Relaxed structures: Pm-3m YZn(100) on Fm-3m BaS(100)

8 cells of YZn(100) on 5 of BaS(100), with [01-1] along [01-3]; the film is strained by +0.5% and +0.5% in the plane and −0.4% along its normal. The learned potential PET-MAD placed the film on the substrate, for up to three pairs of terminations. DFT then relaxed up to 6 Å on each side of the interface, with the rest of the substrate held and the rest of the film rigid, and the same atoms of each slab alone.

The interface (30 Ba, 30 S, 32 Y and 32 Zn atoms), relaxed in r2SCAN+rVV10:
124
Lattice="4.517 9.034 0 -9.034 4.517 0 0 0 44.8" pbc="T T F"
Ba -2.255 2.259 6.873
S -9.032 4.519 6.879
S -4.515 4.519 6.879
S 0.002 4.519 6.879
Ba -6.772 6.776 6.873
Ba -2.255 6.776 6.873
Ba 2.262 6.776 6.873
S -4.515 9.036 6.879
S 0.002 9.036 6.879
Ba -2.255 11.293 6.873
S -2.257 2.264 10.005
Ba -9.03 4.521 10.013
Ba -4.513 4.521 10.013
Ba 0.004 4.521 10.013
S -6.774 6.781 10.005
S -2.257 6.781 10.005
S 2.26 6.781 10.005
Ba -4.513 9.038 10.013
Ba 0.004 9.038 10.013
S -2.257 11.298 10.005
S 0 0 13.221
Ba -2.259 2.259 13.221
S -4.517 4.517 13.221
S 0 4.517 13.221
Ba -6.775 6.776 13.221
Ba -2.259 6.776 13.221
Ba 2.259 6.776 13.221
S -4.517 9.034 13.221
S 0 9.034 13.221
Ba -2.258 11.293 13.221
Ba 0 0 16.415
S -2.259 2.259 16.415
Ba -4.517 4.517 16.415
Ba 0 4.517 16.415
S -6.775 6.776 16.415
S -2.259 6.776 16.415
S 2.259 6.776 16.415
Ba -4.517 9.034 16.415
Ba 0 9.034 16.415
S -2.258 11.293 16.415
S -0.005 0.015 19.619
Ba -2.275 2.26 19.603
S -0.016 4.503 19.564
Ba -6.761 6.78 19.615
Ba -2.278 6.76 19.605
Ba 2.253 6.776 19.565
S -4.505 9.048 19.59
S -0.026 9.051 19.587
Ba -2.274 11.308 19.593
S -4.528 4.499 19.726
Ba 0.024 4.524 22.608
Ba -0.029 8.984 22.63
Ba -0.029 0.025 22.688
Ba -4.527 9.062 22.658
S 2.22 6.802 22.785
Ba -4.541 4.527 22.882
S -2.179 6.753 22.944
S -6.777 6.921 22.938
S -2.251 2.163 23.195
S -2.393 11.237 23.276
Y -1.635 5.987 25.647
Y 2.047 6.87 25.568
Y -6.137 7.753 25.647
Y -0.425 2.387 25.759
Y -2.449 9.314 25.769
Y 0.993 10.495 25.777
Y -3.451 12.411 25.823
Y -4.82 4.668 26.29
Zn 0.752 4.695 27.208
Zn -0.202 8.096 27.243
Zn 3.183 9.085 27.3
Zn -4.863 10.138 27.253
Zn -3.723 7.128 27.415
Zn -2.436 3.61 27.516
Zn -7.256 5.759 27.498
Zn -1.343 11.337 27.588
Y -0.304 2.405 29.249
Y -1.398 5.858 29.176
Y 1.97 6.897 29.155
Y -6.007 8.06 29.184
Y -2.542 9.164 29.249
Y 0.902 10.273 29.223
Y -3.706 12.501 29.23
Y -4.807 4.697 29.333
Zn -2.551 3.53 30.968
Zn 0.836 4.659 30.968
Zn -7.068 5.788 30.968
Zn -3.681 6.917 30.968
Zn -0.293 8.046 30.968
Zn 3.095 9.176 30.968
Zn -4.81 10.305 30.968
Zn -1.422 11.434 30.968
Y -0.293 2.4 32.736
Y -4.81 4.659 32.736
Y -1.422 5.788 32.736
Y 1.966 6.917 32.736
Y -5.939 8.046 32.736
Y -2.551 9.176 32.736
Y 0.836 10.305 32.736
Y -3.681 12.564 32.736
Zn -2.548 3.53 34.489
Zn 0.839 4.66 34.489
Zn -7.065 5.789 34.489
Zn -3.678 6.918 34.489
Zn -0.29 8.047 34.489
Zn 3.098 9.177 34.489
Zn -4.807 10.306 34.489
Zn -1.419 11.435 34.489
Y -0.295 2.395 36.276
Y -4.811 4.653 36.276
Y -1.424 5.782 36.276
Y 1.964 6.912 36.276
Y -5.941 8.041 36.276
Y -2.553 9.17 36.276
Y 0.835 10.3 36.276
Y -3.682 12.558 36.276
Zn -2.55 3.525 37.859
Zn 0.837 4.654 37.859
Zn -7.067 5.784 37.859
Zn -3.68 6.913 37.859
Zn -0.292 8.042 37.859
Zn 3.096 9.171 37.859
Zn -4.809 10.301 37.859
Zn -1.421 11.43 37.859

The strained slab of Pm-3m YZn(100) alone (32 Y and 32 Zn atoms), relaxed in r2SCAN+rVV10:
64
Lattice="4.517 9.034 0 -9.034 4.517 0 0 0 25.6" pbc="T T F"
Y -0.301 2.408 6.792
Y -4.818 4.666 6.792
Y -1.43 5.796 6.792
Y 1.957 6.925 6.793
Y -5.948 8.055 6.793
Y -2.559 9.183 6.793
Y 0.827 10.312 6.793
Y -3.689 12.57 6.792
Zn -2.559 3.538 8.392
Zn 0.827 4.666 8.394
Zn -7.076 5.795 8.392
Zn -3.689 6.925 8.391
Zn -0.301 8.055 8.394
Zn 3.087 9.183 8.392
Zn -4.819 10.313 8.394
Zn -1.43 11.443 8.395
Y -0.301 2.409 10.22
Y -4.818 4.667 10.221
Y -1.431 5.796 10.221
Y 1.957 6.925 10.22
Y -5.947 8.054 10.22
Y -2.56 9.184 10.22
Y 0.829 10.313 10.22
Y -3.69 12.572 10.221
Zn -2.56 3.538 11.961
Zn 0.828 4.667 11.961
Zn -7.077 5.796 11.961
Zn -3.689 6.926 11.961
Zn -0.302 8.055 11.961
Zn 3.086 9.184 11.961
Zn -4.819 10.313 11.961
Zn -1.431 11.443 11.961
Y -0.302 2.409 13.73
Y -4.819 4.667 13.73
Y -1.431 5.796 13.73
Y 1.957 6.926 13.73
Y -5.948 8.055 13.73
Y -2.56 9.184 13.73
Y 0.828 10.313 13.73
Y -3.689 12.572 13.73
Zn -2.557 3.539 15.482
Zn 0.831 4.668 15.482
Zn -7.074 5.797 15.482
Zn -3.687 6.927 15.482
Zn -0.299 8.056 15.482
Zn 3.089 9.185 15.482
Zn -4.816 10.314 15.482
Zn -1.428 11.444 15.482
Y -0.303 2.403 17.269
Y -4.82 4.662 17.269
Y -1.432 5.791 17.269
Y 1.955 6.92 17.269
Y -5.949 8.05 17.269
Y -2.562 9.179 17.269
Y 0.826 10.308 17.269
Y -3.691 12.567 17.269
Zn -2.559 3.534 18.852
Zn 0.828 4.663 18.852
Zn -7.076 5.792 18.852
Zn -3.689 6.921 18.852
Zn -0.301 8.051 18.852
Zn 3.087 9.18 18.852
Zn -4.818 10.309 18.852
Zn -1.43 11.438 18.852

The interface (30 Ba, 30 S, 32 Y and 32 Zn atoms), relaxed in r2SCAN+rVV10:
124
Lattice="4.517 9.034 0 -9.034 4.517 0 0 0 44.8" pbc="T T F"
Ba -2.255 2.259 6.994
S -9.032 4.519 7.001
S -4.515 4.519 7.001
S 0.002 4.519 7.001
Ba -6.772 6.776 6.994
Ba -2.255 6.776 6.994
Ba 2.262 6.776 6.994
S -4.515 9.036 7.001
S 0.002 9.036 7.001
Ba -2.255 11.293 6.994
S -2.257 2.264 10.126
Ba -9.03 4.521 10.135
Ba -4.513 4.521 10.135
Ba 0.004 4.521 10.135
S -6.774 6.781 10.126
S -2.257 6.781 10.126
S 2.26 6.781 10.126
Ba -4.513 9.038 10.135
Ba 0.004 9.038 10.135
S -2.257 11.298 10.126
S 0 0 13.343
Ba -2.259 2.259 13.343
S -4.517 4.517 13.343
S 0 4.517 13.343
Ba -6.775 6.776 13.343
Ba -2.259 6.776 13.343
Ba 2.259 6.776 13.343
S -4.517 9.034 13.343
S 0 9.034 13.343
Ba -2.258 11.293 13.343
Ba 0 0 16.537
S -2.259 2.259 16.537
Ba -4.517 4.517 16.537
Ba 0 4.517 16.537
S -6.775 6.776 16.537
S -2.259 6.776 16.537
S 2.259 6.776 16.537
Ba -4.517 9.034 16.537
Ba 0 9.034 16.537
S -2.258 11.293 16.537
Ba -6.796 6.769 19.69
Ba -2.265 6.753 19.691
Ba 2.254 6.784 19.691
S -4.523 9.027 19.666
Ba -2.249 11.285 19.691
Ba -2.264 2.252 19.764
S -9.03 4.515 19.776
S -4.532 4.504 19.777
S -0.011 4.52 19.777
S 0 9.017 19.777
S -2.368 6.704 22.775
S 2.345 6.819 22.776
S -6.844 6.859 22.774
Ba -4.528 9.02 22.779
S -2.213 11.179 22.776
S -2.269 2.245 22.945
Ba -8.98 4.529 23.05
Ba -4.593 4.477 23.052
Ba -0.036 4.568 23.051
Ba 0.015 8.955 23.052
Zn -2.622 6.747 25.103
Zn 2.587 6.768 25.105
Zn -6.796 7.101 25.103
Zn -2.26 10.927 25.105
Zn -2.281 2.236 25.314
Zn -6.793 4.494 25.912
Zn -0.02 6.753 25.912
Zn -4.539 9.006 25.868
Y 0.142 1.529 27.285
Y -4.697 2.94 27.289
Y -1.573 4.656 27.286
Y 1.997 5.066 27.325
Y -5.109 6.51 27.329
Y -2.038 8.44 27.327
Y 1.532 8.85 27.289
Y -3.965 11.509 27.323
Zn -6.798 4.492 29.016
Zn -0.021 6.751 29.016
Zn -4.538 9.011 29.069
Zn -2.277 2.234 29.216
Zn 1.084 3.323 29.369
Zn -3.369 5.591 29.37
Zn 3.329 7.905 29.369
Zn -1.12 10.175 29.371
Y -0.02 1.103 30.903
Y -4.537 3.362 30.903
Y -1.149 4.491 30.903
Y 2.239 5.62 30.903
Y -5.666 6.749 30.903
Y -2.278 7.879 30.903
Y 1.11 9.008 30.903
Y -3.407 11.266 30.903
Zn -2.278 2.232 32.672
Zn 1.11 3.362 32.672
Zn -6.795 4.491 32.672
Zn -3.407 5.62 32.672
Zn -0.02 6.749 32.672
Zn 3.368 7.879 32.672
Zn -4.537 9.008 32.672
Zn -1.149 10.137 32.672
Y -0.02 1.102 34.422
Y -4.537 3.361 34.422
Y -1.149 4.49 34.422
Y 2.239 5.619 34.422
Y -5.666 6.748 34.422
Y -2.278 7.878 34.422
Y 1.109 9.007 34.422
Y -3.408 11.265 34.422
Zn -2.279 2.231 36.256
Zn 1.109 3.36 36.256
Zn -6.795 4.489 36.256
Zn -3.408 5.618 36.256
Zn -0.02 6.748 36.256
Zn 3.368 7.877 36.256
Zn -4.537 9.006 36.256
Zn -1.149 10.135 36.256
Y -0.021 1.097 37.875
Y -4.538 3.355 37.875
Y -1.15 4.484 37.875
Y 2.238 5.614 37.875
Y -5.667 6.743 37.875
Y -2.279 7.872 37.875
Y 1.108 9.001 37.875
Y -3.409 11.26 37.875

The strained slab of Pm-3m YZn(100) alone (32 Y and 32 Zn atoms), relaxed in r2SCAN+rVV10:
64
Lattice="4.517 9.034 0 -9.034 4.517 0 0 0 25.6" pbc="T T F"
Zn -2.099 2.556 6.671
Zn 0.755 3.504 6.671
Zn -6.986 4.143 6.669
Zn -3.063 5.446 6.67
Zn -0.21 6.401 6.67
Zn 3.712 7.705 6.67
Zn -4.358 9.332 6.669
Zn -1.503 10.28 6.67
Y -5.671 6.736 8.057
Y 1.104 8.994 8.057
Y -0.025 1.089 8.313
Y -4.542 3.348 8.29
Y 2.234 5.606 8.29
Y -2.285 7.865 8.313
Y -1.154 4.478 8.534
Y -3.412 11.253 8.533
Zn -2.358 2.086 10.104
Zn 1.244 3.284 10.103
Zn -6.726 4.612 10.103
Zn -3.553 5.668 10.104
Zn 0.049 6.871 10.104
Zn 3.223 7.926 10.104
Zn -4.617 8.862 10.104
Zn -1.015 10.06 10.104
Y -0.025 1.09 11.886
Y -4.542 3.348 11.886
Y -1.154 4.478 11.886
Y 2.233 5.607 11.886
Y -5.671 6.736 11.886
Y -2.284 7.865 11.886
Y 1.104 8.995 11.886
Y -3.413 11.253 11.886
Zn -2.284 2.219 13.655
Zn 1.104 3.348 13.655
Zn -6.801 4.478 13.655
Zn -3.413 5.607 13.655
Zn -0.025 6.736 13.655
Zn 3.362 7.865 13.655
Zn -4.542 8.995 13.655
Zn -1.154 10.124 13.655
Y -0.025 1.089 15.406
Y -4.542 3.347 15.406
Y -1.155 4.477 15.406
Y 2.233 5.606 15.406
Y -5.672 6.735 15.406
Y -2.284 7.864 15.406
Y 1.104 8.994 15.406
Y -3.413 11.252 15.406
Zn -2.284 2.217 17.239
Zn 1.104 3.347 17.239
Zn -6.801 4.476 17.239
Zn -3.413 5.605 17.239
Zn -0.026 6.734 17.239
Zn 3.362 7.864 17.239
Zn -4.543 8.993 17.239
Zn -1.155 10.122 17.239
Y -0.026 1.083 18.858
Y -4.543 3.342 18.858
Y -1.156 4.471 18.858
Y 2.232 5.6 18.858
Y -5.673 6.73 18.858
Y -2.285 7.859 18.858
Y 1.103 8.988 18.858
Y -3.414 11.246 18.858
